Relaxed point defects in La2Rh5B4 (Fmmm)

Each is one defect in a periodic cell, named by the atoms that it adds and removes. Nearby atoms may have rearranged, and its site needn't be the most stable one. Unless it was free, the lattice is the bulk crystal's, which may come from another functional.

One interstitial H atom (B4HLa2Rh5), relaxed in r2SCAN with the lattice free:
12
Lattice="5.5392 0 0 -2.7696 5.0786 0.0654 2.7696 0.0746 5.6913" pbc="T T T"
Rh 1.352 2.57 0.087
Rh 4.141 2.57 0.087
B 2.747 3.352 1.515
B -0.023 1.748 1.596
La 2.747 0.115 1.683
H 5.516 0.414 1.726
Rh 1.361 2.653 2.95
Rh 4.132 2.653 2.95
La 5.516 0.1 4.14
B 2.747 1.766 4.287
B 5.516 3.561 4.296
Rh 5.516 5.135 5.708
